Relaxed point defects in CdSb2Se4 (C2/m)

Each is one defect in a periodic cell, named by the atoms that it adds and removes. Nearby atoms may have rearranged, and its site needn't be the most stable one. Unless it was free, the lattice is the bulk crystal's, which may come from another functional.

Cd in place of one Se atom (Cd11Sb20Se39, charge +2), relaxed in r2SCAN+rVV10:
70
Lattice="-6.8064 10.0992 0.041 -6.8064 -10.0992 0.041 6.7896 0 13.7801" pbc="T T T"
Cd -6.816 -6.08 0.042
Cd -6.812 6.067 0.072
Se -4.873 -3.938 0.83
Se -11.795 -1.998 0.786
Se -4.922 -0.006 0.775
Se -11.821 1.98 0.799
Se -4.885 3.925 0.824
Sb -2.931 -2.165 1.746
Sb -2.927 2.166 1.738
Sb -9.657 -3.961 1.798
Sb -9.7 -0.002 1.806
Sb -9.66 3.957 1.796
Se -7.997 -5.988 2.574
Se -7.977 -1.999 2.574
Se -7.972 1.992 2.572
Se -8.026 5.982 2.605
Cd -1.174 0.001 3.101
Se -4.561 -2.039 4.445
Se -4.534 -6.053 4.489
Se -11.374 0.001 4.502
Se -4.56 2.044 4.451
Se -4.545 6.064 4.481
Sb -6.336 -4.022 5.13
Sb 0.506 -2.084 5.099
Sb -6.339 0.004 5.084
Sb 0.515 2.09 5.089
Sb -6.34 4.023 5.134
Se -1.452 -4.035 6.327
Se -8.264 -2.026 6.341
Se -1.529 -0.001 6.28
Se -8.266 2.026 6.339
Se -1.453 4.031 6.32
Cd -3.433 -2.03 6.926
Cd 3.378 -0.001 6.872
Cd -3.437 2.03 6.933
Cd -3.424 6.049 6.937
Cd -3.426 -6.049 6.952
Se 1.433 -2.009 7.545
Se -5.386 -0.002 7.525
Se 1.429 2.01 7.537
Se -5.369 -4.033 7.569
Se -5.37 4.038 7.571
Sb -0.533 -0.001 8.742
Sb -0.521 -4.041 8.785
Sb -7.327 -2.008 8.795
Sb -7.323 2.008 8.792
Sb -0.523 4.042 8.779
Se 4.508 0 9.323
Se -2.301 -6.064 9.402
Se -2.297 -2.025 9.396
Se -2.298 2.023 9.401
Se -2.308 6.058 9.391
Se -5.512 0.002 11.159
Se 1.188 -5.972 11.333
Se 1.174 -2.024 11.279
Se 1.176 1.993 11.276
Se 1.174 5.958 11.339
Sb 2.88 -4.016 12.056
Sb -3.906 -2.059 12.094
Sb 2.849 -0.013 12.068
Sb -3.908 2.028 12.106
Sb 2.869 3.997 12.052
Se -1.823 -4.021 13.124
Se 5.01 -1.995 13.134
Se -1.911 -0.009 13.086
Se 4.982 1.984 13.12
Se -1.816 4.022 13.13
Cd -6.763 0 13.585
Cd -0.023 -1.983 13.8
Cd -0.027 1.97 13.798

Cd in place of one Se atom (Cd11Sb20Se39, charge +4), relaxed in r2SCAN+rVV10:
70
Lattice="-6.8064 10.0992 0.041 -6.8064 -10.0992 0.041 6.7896 0 13.7801" pbc="T T T"
Cd -0.148 0.003 0.021
Cd -6.639 -2.115 0.521
Cd -6.689 2.047 0.552
Se -4.972 -4.204 0.825
Se -5.007 4.139 0.8
Se -4.924 -0.024 0.937
Se -11.832 1.993 0.9
Se -5.052 8.084 0.869
Sb -2.856 -2.043 1.795
Sb -2.852 2.046 1.783
Sb -9.785 -4.091 1.874
Sb -9.879 0.004 1.949
Sb -9.735 4.078 1.871
Se -1.199 -0.002 2.518
Se -7.993 -6.034 2.605
Se -7.972 6.031 2.599
Se -8.128 -2.027 2.663
Se -8.127 1.968 2.726
Se -11.137 0.004 4.261
Se -4.545 -1.94 4.44
Se -4.554 1.995 4.449
Se -4.409 -5.949 4.46
Se -4.432 5.968 4.453
Sb 0.537 -2.159 4.906
Sb 0.552 2.205 4.875
Sb -6.266 -3.952 5.089
Sb -6.334 0.014 5.111
Sb -6.284 3.989 5.094
Se -1.407 0.014 5.99
Se -1.322 3.978 6.243
Se -1.35 -3.918 6.275
Se -8.216 -2.077 6.342
Se -8.229 2.091 6.363
Cd -3.389 -1.947 6.884
Cd -10.045 0.004 6.863
Cd -3.391 2.011 6.873
Cd -3.337 6.005 6.939
Cd -3.322 -5.964 6.955
Se 1.592 -1.941 7.3
Se 1.579 1.967 7.287
Se -5.278 -4.008 7.52
Se -5.307 4.049 7.531
Se -5.36 0.015 7.553
Sb -0.27 0.057 8.286
Sb -0.43 -4.005 8.742
Sb -0.457 4.013 8.731
Sb -7.27 -2.001 8.793
Sb -7.278 2.005 8.811
Se -2.234 -1.968 9.325
Se 4.557 -0.003 9.327
Se -2.216 1.969 9.266
Se -2.179 -5.945 9.402
Se -2.191 5.962 9.383
Se 1.285 -6.305 11.338
Cd -1.362 -0.184 11.251
Se -5.486 -3.778 11.366
Se -5.779 -0.007 11.417
Se 0.683 -2.018 11.678
Se 0.419 1.751 11.721
Sb 2.436 -0.032 12.139
Sb 2.962 -4.198 12.19
Sb -4.034 1.874 12.248
Sb 2.94 4.184 12.178
Sb -4.033 -1.857 12.285
Se -2.034 -4.181 13.002
Se 4.781 -2.027 13.04
Se 4.818 2.042 13.041
Se -1.968 4.14 13.03
Cd -0.097 -6.127 13.81
Cd -0.104 6.115 13.783

Cd in place of one Se atom (Cd11Sb20Se39, charge -2), loosely relaxed in r2SCAN+rVV10:
70
Lattice="-6.8064 10.0992 0.041 -6.8064 -10.0992 0.041 6.7896 0 13.7801" pbc="T T T"
Se -4.945 -4.055 0.714
Se -4.945 4.016 0.717
Se -11.796 -2.045 0.848
Se -4.996 -0.018 0.768
Se -11.797 1.999 0.854
Sb -9.694 -0.007 1.736
Sb -9.697 -4.074 1.772
Sb -2.866 -2.042 1.763
Sb -2.86 2.017 1.757
Sb -9.69 4.035 1.753
Se -7.955 -6.077 2.531
Se -7.999 -2.049 2.538
Se -1.164 -0.015 2.519
Se -7.991 2.011 2.518
Se -7.974 6.04 2.539
Se -4.45 5.81 4.305
Se -4.523 -5.852 4.367
Se -11.029 0.111 4.47
Se -4.626 1.947 4.52
Se -4.642 -1.98 4.566
Sb 0.708 1.921 4.947
Sb 0.647 -1.61 4.955
Sb -6.251 4.067 5.046
Sb -6.357 -4.029 5.15
Sb -6.436 0.006 5.168
Se -1.541 -3.825 6.247
Se -1.525 3.859 6.264
Se -8.342 -2.038 6.37
Se -8.369 2.046 6.371
Cd -3.033 -1.448 6.702
Cd -3.027 1.417 6.684
Cd -3.359 -5.913 6.813
Cd -3.406 5.964 6.786
Cd -0.517 0.03 7.076
Cd 3.382 0.028 7.077
Se 1.609 -2.078 7.377
Se 1.547 2.105 7.421
Se -5.502 -4.093 7.619
Se -5.503 4.095 7.568
Se -5.574 0.011 7.651
Sb -0.544 -4.033 8.647
Sb -0.568 4.053 8.689
Sb -7.329 -2.017 8.783
Sb -7.319 2.044 8.762
Se -2.317 -5.952 9.34
Se -2.343 5.979 9.33
Se -2.625 -2.062 9.378
Se -2.627 2.06 9.405
Se 4.542 0.009 9.484
Sb -0.947 -0.008 9.869
Se 1.115 -2.044 11.246
Se 1.139 2.012 11.24
Se 1.15 -6.075 11.255
Se -5.656 -0.02 11.308
Se 1.143 6.034 11.269
Sb 2.862 -4.081 12.019
Sb 2.881 4.052 12.036
Sb -3.955 -2.052 12.08
Sb 2.795 -0.022 12.06
Sb -3.944 2.008 12.068
Se -1.871 -4.071 13.027
Se -1.889 -0.019 13.037
Se -1.878 4.033 13.039
Se 4.908 -2.022 13.079
Se 4.911 1.988 13.071
Cd -0.001 -6.088 13.794
Cd -0.033 -2.045 13.798
Cd -6.789 -0.018 13.847
Cd -0.029 2.002 13.777
Cd -0.006 6.058 13.806

Cd in place of one Se atom (Cd11Sb20Se39, charge -4), loosely relaxed in r2SCAN+rVV10:
70
Lattice="-6.8064 10.0992 0.041 -6.8064 -10.0992 0.041 6.7896 0 13.7801" pbc="T T T"
Cd -6.824 -2.023 0.059
Cd -6.828 2.029 0.064
Se -4.926 -4.03 0.736
Se -4.933 4.031 0.742
Se -4.966 0.002 0.75
Se -11.779 -2.036 0.871
Se -11.778 2.027 0.88
Sb -2.817 -2.009 1.744
Sb -2.822 2.028 1.742
Sb -9.698 -4.071 1.835
Sb -9.704 4.098 1.845
Sb -9.744 0.007 1.857
Se -1.131 0.006 2.491
Se -7.926 6.081 2.546
Se -7.932 -6.069 2.55
Se -8.014 -2.026 2.592
Se -8.027 2.024 2.599
Se -4.354 -5.736 4.341
Se -4.591 -1.942 4.404
Se -4.595 1.932 4.414
Se -4.318 5.729 4.378
Se -11.409 0.014 4.477
Sb -6.217 4.057 5.04
Sb -6.248 -4.06 5.071
Sb 0.3 -1.829 5.113
Sb -6.342 -0.003 5.116
Sb 0.279 1.893 5.124
Se -1.503 -4.124 6.296
Se -8.336 -2.016 6.328
Se -8.331 1.98 6.322
Se -1.447 4.105 6.284
Cd -1.219 0.022 6.502
Cd -3.213 -1.833 6.763
Cd -3.261 1.814 6.838
Cd -3.447 -6.103 6.859
Cd 3.284 -0.004 6.871
Cd -3.489 6.099 6.915
Se 1.479 -2.103 7.465
Se 1.502 2.123 7.46
Se -5.39 3.962 7.549
Se -5.373 -3.971 7.566
Se -5.46 -0.014 7.615
Sb -0.525 -4.1 8.704
Sb -7.338 -1.988 8.726
Sb -7.342 1.956 8.726
Sb -0.453 4.096 8.679
Se 4.44 -0.012 9.339
Se -2.297 -6.051 9.384
Sb -0.798 -0.001 9.426
Se -2.277 6.022 9.374
Se -2.473 -2.111 9.468
Se -2.444 2.12 9.514
Se 1.211 -6.067 11.27
Se 1.142 -2.024 11.266
Se -5.565 -0.007 11.287
Se 1.155 2.03 11.269
Se 1.21 6.065 11.267
Sb 2.884 -4.054 12.035
Sb 2.816 -0.002 12.037
Sb 2.888 4.045 12.043
Sb -3.865 -2.037 12.115
Sb -3.854 2.031 12.119
Se 4.974 -1.998 13.047
Se 4.972 2.01 13.049
Se -1.822 -4.039 13.08
Se -1.87 0.004 13.11
Se -1.831 4.039 13.078
Cd 0.024 -6.068 13.802
Cd -6.725 0.003 13.814
Cd 0.014 6.069 13.792

Cd in place of one Se atom (Cd11Sb20Se39, charge +3, atomic moments summing to 0.6 μB), loosely relaxed in r2SCAN+rVV10:
70
Lattice="-6.8064 10.0992 0.041 -6.8064 -10.0992 0.041 6.7896 0 13.7801" pbc="T T T"
Cd -6.669 -2.135 0.409
Cd -6.703 2.07 0.454
Se -4.986 -4.199 0.808
Se -11.811 -2.017 0.849
Se -11.799 1.971 0.842
Se -4.996 4.121 0.8
Se -4.966 -0.034 0.889
Sb -9.747 -4.089 1.839
Sb -2.852 -2.034 1.792
Sb -2.837 2.018 1.775
Sb -9.712 4.053 1.839
Sb -9.874 -0.009 1.905
Se -1.175 -0.021 2.527
Se -7.973 -6.06 2.584
Se -8.099 -2.04 2.623
Se -7.967 6.037 2.587
Se -8.101 1.964 2.678
Se -11.147 0.01 4.267
Se -4.456 5.997 4.445
Se -4.437 -5.952 4.458
Se -4.508 -1.936 4.473
Se -4.528 2.01 4.457
Sb 0.544 2.188 4.944
Sb 0.536 -2.107 4.956
Sb -6.249 -3.949 5.091
Sb -6.302 0.025 5.112
Sb -6.27 4.006 5.087
Se -1.411 0.02 6.109
Se -1.342 4.004 6.238
Se -1.369 -3.933 6.275
Se -8.228 -2.044 6.323
Se -8.236 2.08 6.342
Cd -3.378 -1.946 6.936
Cd -10.095 0.018 6.871
Cd -3.387 2.019 6.892
Cd -3.37 6.052 6.933
Cd -3.351 -5.991 6.951
Se 1.572 1.999 7.346
Se 1.577 -1.947 7.354
Se -5.298 -3.998 7.536
Se -5.318 4.054 7.531
Se -5.374 0.023 7.57
Sb -0.367 0.061 8.482
Sb -0.433 -4.014 8.733
Sb -0.45 4.056 8.716
Sb -7.294 -1.989 8.776
Sb -7.294 2.02 8.79
Se 4.544 0.01 9.324
Se -2.224 1.994 9.291
Se -2.206 -5.94 9.398
Se -2.19 -1.918 9.366
Se -2.218 5.979 9.37
Se 1.235 -6.242 11.323
Se 1.22 6.18 11.318
Se -5.734 -0.026 11.36
Se 0.809 -2.019 11.567
Se 0.529 1.726 11.626
Cd -1.449 -0.176 11.754
Sb 2.544 -0.035 12.117
Sb 2.899 -4.171 12.17
Sb -3.991 -1.913 12.202
Sb -4.003 1.881 12.177
Sb 2.854 4.158 12.152
Se -2.046 -4.183 13.006
Se 4.809 -2.03 13.048
Se 4.851 2.01 13.053
Se -1.967 4.107 13.061
Cd -0.096 -6.139 13.793
Cd 6.673 -0.009 13.768
Cd -0.104 6.103 13.791

Cd in place of one Se atom (Cd11Sb20Se39, charge -1, atomic moments summing to 0.5 μB), loosely relaxed in r2SCAN+rVV10:
70
Lattice="-6.8064 10.0992 0.041 -6.8064 -10.0992 0.041 6.7896 0 13.7801" pbc="T T T"
Se -4.961 -4.065 0.715
Se -4.958 4.016 0.72
Se -11.796 -2.04 0.84
Se -4.995 -0.02 0.751
Se -11.797 1.99 0.836
Sb -2.871 -2.037 1.749
Sb -2.866 2.01 1.748
Sb -9.68 4.02 1.736
Sb -9.687 -4.059 1.755
Sb -9.672 -0.009 1.763
Se -7.97 -6.076 2.537
Se -7.978 -2.051 2.542
Se -1.174 -0.018 2.516
Se -7.971 2.013 2.524
Se -7.984 6.036 2.54
Se -4.533 -5.916 4.402
Se -4.492 5.917 4.36
Se -11.132 0.097 4.456
Se -4.564 1.966 4.537
Se -4.575 -1.969 4.575
Sb 0.632 -1.747 4.928
Sb 0.662 2.005 4.933
Sb -6.257 4.073 5.076
Sb -6.342 -4.006 5.158
Sb -6.384 0.019 5.155
Se -1.506 -3.873 6.236
Se -1.502 3.914 6.247
Se -8.309 -2.026 6.348
Se -8.328 2.041 6.35
Cd -3.011 -1.505 6.724
Cd -2.997 1.495 6.709
Cd -3.344 -5.932 6.834
Cd -3.392 5.983 6.822
Cd 3.396 0.04 7.005
Cd -0.499 0.005 7.149
Se 1.556 -2.025 7.382
Se 1.487 2.061 7.416
Se -5.465 -4.096 7.615
Se -5.496 0.016 7.62
Se -5.471 4.104 7.577
Sb -0.531 -4.052 8.661
Sb -0.543 4.074 8.684
Sb -7.315 -2.002 8.78
Sb -7.301 2.031 8.763
Se -2.3 -5.99 9.333
Se -2.32 6.019 9.327
Se -2.626 -2.097 9.361
Se 4.539 0.01 9.426
Se -2.62 2.091 9.381
Sb -0.99 -0.011 9.916
Se 1.1 -2.046 11.241
Se 1.124 2.008 11.236
Se 1.124 -6.08 11.258
Se -5.673 -0.025 11.31
Se 1.117 6.032 11.272
Sb 2.837 -4.085 12.028
Sb 2.791 -0.026 12.05
Sb 2.854 4.049 12.044
Sb -3.984 -2.056 12.089
Sb -3.975 2.005 12.078
Se -1.884 -4.071 13.034
Se -1.889 4.029 13.036
Se 4.901 -2.03 13.063
Se -1.911 -0.023 13.054
Se 4.9 1.989 13.058
Cd -0.018 -6.093 13.796
Cd -0.033 -2.041 13.794
Cd -6.814 -0.021 13.847
Cd -0.033 1.997 13.773
Cd -0.018 6.054 13.808

Sb in place of one Se atom (Cd10Sb21Se39, charge -1), relaxed in r2SCAN+rVV10:
70
Lattice="-6.8064 10.0992 0.041 -6.8064 -10.0992 0.041 6.7896 0 13.7801" pbc="T T T"
Cd -6.807 -2.026 0.052
Cd -6.802 2.029 0.057
Se -5.047 -4.129 0.712
Se -5.036 4.128 0.714
Se -11.738 -2.032 0.759
Se -4.987 -0.004 0.77
Se -11.73 2.037 0.763
Sb -9.681 -4.032 1.764
Sb -2.845 -2.035 1.813
Sb -9.662 0.004 1.77
Sb -2.841 2.042 1.805
Sb -9.681 4.05 1.764
Se -7.979 -6.042 2.592
Se -7.978 -2.022 2.582
Se -7.987 2.033 2.584
Se -7.966 6.052 2.586
Sb -0.996 0.001 2.663
Se -4.522 -6.055 4.476
Se -4.524 -2.01 4.499
Se -4.523 2.018 4.499
Se -4.514 6.064 4.476
Se -11.295 0.006 4.572
Sb -6.3 -4.049 5.092
Sb 0.492 -1.982 5.066
Sb -6.314 0.002 5.126
Sb 0.488 1.992 5.076
Sb -6.294 4.06 5.088
Se -1.439 -4.027 6.293
Se -8.246 -2.017 6.341
Se -1.399 0.001 6.292
Se -8.244 2.02 6.341
Se -1.438 4.032 6.296
Cd -3.399 -6.061 6.921
Cd -3.404 -2.02 6.938
Cd 3.413 0.003 6.934
Cd -3.407 2.027 6.943
Cd -3.404 6.067 6.926
Se -5.368 4.046 7.549
Se -5.369 -4.046 7.551
Se 1.453 -2.015 7.551
Se -5.356 0.004 7.574
Se 1.457 2.02 7.558
Sb -0.49 -4.034 8.747
Sb -7.302 -2.031 8.804
Sb -0.449 0.002 8.762
Sb -7.302 2.033 8.805
Sb -0.488 4.032 8.751
Se -2.279 -6.059 9.372
Se -2.262 -2.014 9.363
Se 4.547 -0.001 9.366
Se -2.263 2.01 9.366
Se -2.278 6.057 9.372
Se 1.133 -6.113 11.221
Se 1.135 6.114 11.227
Se 1.127 -2.016 11.283
Se -5.697 -0.002 11.337
Se 1.121 2.019 11.285
Sb 2.818 -4.038 12.076
Sb -3.974 -2.031 12.079
Sb 2.814 -0.001 12.101
Sb -3.976 2.032 12.078
Sb 2.818 4.033 12.075
Se -1.891 -4.042 13.073
Se 4.86 -2.04 13.058
Se -1.856 0.007 13.106
Se 4.876 2.049 13.052
Se -1.888 4.049 13.075
Cd -0.057 -6.088 13.778
Cd 6.778 0.002 13.764
Cd -0.055 6.092 13.779

Sb in place of one Cd atom (Cd9Sb21Se40, charge +1), loosely relaxed in r2SCAN+rVV10:
70
Lattice="-6.8064 10.0992 0.041 -6.8064 -10.0992 0.041 6.7896 0 13.7801" pbc="T T T"
Cd -6.802 2.021 0.041
Cd -6.805 6.039 0.048
Sb -13.607 0.002 0.083
Se -4.941 0.001 0.746
Se -4.932 -4.028 0.761
Se -11.778 -2.039 0.846
Se -11.769 2.03 0.84
Se -4.928 4.033 0.766
Sb -2.888 -2.034 1.743
Sb -2.876 2.044 1.74
Sb -9.652 -4.033 1.798
Sb -9.614 0.003 1.83
Sb -9.655 4.039 1.802
Se -7.965 -6.045 2.548
Se -7.942 -2.02 2.584
Se -1.178 -0.001 2.57
Se -7.944 2.026 2.582
Se -7.98 6.048 2.564
Se -4.536 -6.07 4.484
Se -4.514 -2.03 4.468
Se -11.341 0.002 4.534
Se -4.514 2.035 4.462
Se -4.537 6.073 4.483
Sb -6.305 -4.042 5.111
Sb 0.496 -2.018 5.088
Sb -6.296 0.001 5.092
Sb 0.496 2.019 5.088
Sb -6.306 4.042 5.109
Se -1.455 -4.044 6.305
Se -8.25 -2.014 6.327
Se -1.467 -0.001 6.326
Se -8.251 2.015 6.329
Se -1.455 4.044 6.303
Cd -3.411 -6.066 6.933
Cd -3.411 -2.027 6.934
Cd 3.395 -0.001 6.891
Cd -3.412 2.027 6.928
Cd -3.411 6.066 6.931
Se 1.427 -2.016 7.538
Se -5.357 0.001 7.538
Se 1.427 2.015 7.538
Se -5.368 -4.044 7.562
Se -5.369 4.045 7.559
Sb -0.517 -4.044 8.755
Sb -7.317 -2.019 8.777
Sb -0.526 -0.002 8.772
Sb -7.316 2.018 8.78
Sb -0.517 4.042 8.753
Se 4.519 -0.002 9.33
Se -2.285 -6.074 9.382
Se -2.309 -2.036 9.401
Se -2.309 2.031 9.394
Se -2.287 6.07 9.38
Se 1.164 -6.048 11.292
Se 1.132 -2.024 11.279
Se -5.634 0.004 11.284
Se 1.127 2.024 11.28
Se 1.149 6.048 11.309
Sb 2.803 -0.002 12.033
Sb 2.843 -4.037 12.06
Sb -3.941 -2.044 12.118
Sb -3.93 2.036 12.112
Sb 2.836 4.034 12.065
Se 4.947 -2.03 13.019
Se 4.957 2.043 13.014
Se -1.885 -4.031 13.098
Se -1.876 -0.001 13.117
Se -1.883 4.032 13.102
Cd -0.01 -6.038 13.807
Cd -0.014 -2.022 13.819

Cd in place of one Sb atom (Cd21Sb39Se80, charge -1), relaxed in r2SCAN+rVV10:
140
Lattice="-13.6128 8.0793 0.082 -6.8232 -4.0397 13.862 6.7896 8.0793 13.7801" pbc="T T T"
Cd -13.602 8.082 0.095
Sb -2.865 2.021 1.746
Se -1.171 -0.002 2.538
Se -8.03 6.02 2.626
Se -11.292 8.077 4.421
Se -4.532 2.013 4.494
Se -4.538 6.057 4.493
Sb 0.517 2.02 5.021
Sb -6.327 4.047 5.104
Sb -13.094 6.056 5.113
Sb -6.322 8.076 5.1
Se -1.429 0.003 6.273
Se -8.255 2.02 6.349
Se -1.43 4.027 6.281
Se -8.24 6.047 6.327
Se -8.233 10.109 6.331
Cd -3.406 -2.006 6.93
Cd -3.41 2.017 6.93
Cd -3.416 6.048 6.932
Cd -10.196 8.08 6.896
Cd -10.218 4.041 6.98
Cd -10.215 12.119 6.973
Se -5.381 0.004 7.573
Se -5.38 4.041 7.567
Se -12.161 6.086 7.57
Se -5.383 8.079 7.559
Se -12.162 10.082 7.56
Sb -0.506 4.037 8.742
Sb -7.311 2.025 8.807
Sb -14.133 4.052 8.849
Sb -7.314 6.074 8.797
Sb -14.107 8.086 8.81
Sb -7.311 10.095 8.803
Se -9.099 0.006 9.424
Se -2.282 2.019 9.363
Se -9.096 4.05 9.417
Se -2.284 6.044 9.366
Se -9.113 8.086 9.379
Se -9.095 12.119 9.412
Se -15.904 6.078 9.452
Se -5.676 4.055 11.316
Se 1.135 6.065 11.293
Se -5.676 8.068 11.312
Se -5.668 -0.005 11.372
Se -12.511 2.027 11.428
Se -12.5 6.062 11.423
Se -12.473 10.104 11.377
Se -5.669 12.132 11.383
Sb -4.006 1.999 12.123
Sb -3.994 6.06 12.113
Sb 2.831 8.085 12.086
Sb -4.009 10.121 12.129
Sb -10.802 0.019 12.174
Sb -10.803 4.038 12.173
Sb -10.789 8.068 12.165
Sb -10.779 12.12 12.161
Sb -17.523 6.011 12.263
Se -8.68 -2.024 13.142
Se -8.687 2.005 13.145
Se -15.533 4.046 13.112
Se -1.873 4.042 13.101
Se -8.681 6.062 13.143
Se -1.873 8.086 13.105
Se -8.679 10.125 13.145
Se -1.888 12.113 13.114
Se -8.679 14.148 13.146
Se -15.496 8.093 13.197
Cd -0.022 2.018 13.827
Cd -0.033 6.058 13.822
Cd -0.027 10.102 13.836
Cd -6.784 -0.041 13.893
Cd -6.825 4.027 13.855
Cd -6.826 8.087 13.854
Cd -6.784 12.158 13.907
Cd -13.734 2.069 13.973
Cd -13.726 6.011 13.967
Se 1.839 4.036 14.547
Se -4.926 -2.081 14.644
Se -11.793 0.012 14.638
Se -4.99 2.032 14.585
Se -11.794 4.033 14.646
Se -4.978 6.053 14.579
Se -11.789 8.059 14.627
Se 1.835 8.074 14.555
Se -4.993 10.074 14.592
Se -4.925 14.194 14.645
Sb 3.936 6.06 15.531
Sb -2.838 -0.032 15.608
Sb -9.678 2.015 15.608
Sb -2.863 4.029 15.565
Sb -9.684 6.056 15.61
Sb -2.867 8.086 15.566
Sb -9.681 10.094 15.604
Sb -2.847 12.148 15.606
Cd -16.528 4.038 15.712
Se -7.982 -0.013 16.397
Se -1.167 2.025 16.363
Se -7.986 4.035 16.397
Se -1.176 6.054 16.36
Se -7.99 8.074 16.395
Se -1.177 10.089 16.37
Se -7.988 12.12 16.408
Se -14.849 6.089 16.487
Se -4.537 0.014 18.305
Se -4.543 4.042 18.318
Se 2.256 6.061 18.277
Se -4.552 8.077 18.322
Se -4.539 12.102 18.313
Se -11.355 6.056 18.361
Se -11.353 10.103 18.355
Sb -6.333 2.028 18.928
Sb 0.475 4.035 18.891
Sb -6.33 6.057 18.937
Sb 0.47 8.085 18.892
Sb -6.339 10.096 18.942
Sb -13.144 8.071 18.969
Se -1.459 2.02 20.127
Se -1.46 6.058 20.129
Se -8.269 4.036 20.166
Se -8.265 8.079 20.166
Se -8.254 12.132 20.161
Cd -3.423 4.042 20.761
Cd -10.241 6.061 20.805
Cd -3.427 8.082 20.762
Cd -10.236 10.107 20.792
Se -5.396 2.027 21.384
Se -5.396 6.059 21.395
Se -12.199 8.084 21.435
Se -5.399 10.099 21.397
Se -12.2 12.127 21.433
Sb -7.33 4.042 22.624
Sb -0.524 6.069 22.586
Sb -7.332 8.081 22.625
Sb -14.125 10.098 22.662
Se -2.303 4.041 23.205
Se -9.118 6.062 23.24
Se -9.114 10.114 23.234
Se -5.695 6.061 25.164
Se -12.451 12.123 25.221
Sb -10.732 10.154 26.049
